Relaxed crystal structures

ZrO2 (Pnma), relaxed in r2SCAN:
{"group": "Pbnm", "cell": {"a": 5.177, "b": 10.176, "c": 3.278}, "sites": [["Zr", "4c", 1.0173, 0.1397, 0.25], ["O", "4c", 0.7297, 0.2825, 0.25], ["O", "4c", 0.1703, 0.9486, 0.25]]}

SiO2 (C2/c), relaxed in PBEsol:
{"group": "I2/a", "cell": {"a": 8.788, "b": 4.941, "c": 10.818, "beta": 90.47}, "sites": [["Si", "4e", 0.25, 0.9721, 0], ["Si", "8f", 0.0122, 0.2428, 0.1669], ["O", "8f", 0.9771, 0.0535, 0.2862], ["O", "8f", 0.1729, 0.1623, 0.1044], ["O", "8f", 0.8767, 0.2196, 0.0651]]}

SiO2 (P3221), relaxed in PBEsol:
{"group": "P3_221", "cell": {"a": 4.949, "c": 5.44}, "sites": [["Si", "3a", 0.4704, 0, "2/3"], ["O", "6c", 0.4126, 0.267, 0.7855]]}
